Relaxed surfaces of Cu2Si2O5 (Aea2)

Miller indices refer to the conventional cell with roughly a = 6.6 Å, b = 14.0 Å, c = 5.0 Å. A slab's termination, or an adsorbate's site, needn't be the most stable one. Unless it was free, the lattice is the bulk crystal's, which may come from another functional.

A (010) slab (8 Cu, 20 O and 8 Si atoms), relaxed in r2SCAN+rVV10+U:
36
Lattice="5.0782 0 0 0 6.5403 0 0 0 26.904" pbc="T T F"
O 2.264 3.566 7.169
Cu 0.953 4.855 7.153
Cu 3.492 4.955 7.153
O 4.804 6.244 7.169
O 1.5 1.27 8.266
O 4.039 2.001 8.266
Si 5.052 0.75 8.381
Si 2.513 2.52 8.381
O 4.815 0.046 9.813
O 2.276 3.225 9.813
Si 2.51 3.998 11.206
Si 5.049 5.813 11.206
O 4.024 4.565 11.281
O 1.485 5.246 11.281
O 4.829 0.262 12.469
Cu 3.506 1.578 12.546
Cu 0.967 1.692 12.546
O 2.29 3.008 12.469
O 4.829 3.533 14.435
Cu 3.506 4.848 14.358
Cu 0.967 4.962 14.358
O 2.29 6.278 14.435
O 4.024 1.295 15.623
O 1.485 1.975 15.623
Si 2.51 0.728 15.698
Si 5.049 2.542 15.698
O 4.815 3.316 17.091
O 2.276 6.495 17.091
Si 5.052 4.02 18.523
Si 2.513 5.79 18.523
O 1.5 4.54 18.638
O 4.039 5.271 18.638
O 2.264 0.296 19.735
O 4.804 2.974 19.735
Cu 0.953 1.585 19.751
Cu 3.492 1.685 19.751
